Relaxed crystal structures

Ca2BN (Cmcm), relaxed in r2SCAN:
{"group": "Cmcm", "cell": {"a": 3.766, "b": 21.601, "c": 3.263}, "sites": [["Ca", "4c", 0, 0.0793, 0.25], ["Ca", "4c", 0, 0.3003, 0.25], ["B", "4c", 0, 0.4925, 0.25], ["N", "4c", 0, 0.184, 0.25]]}
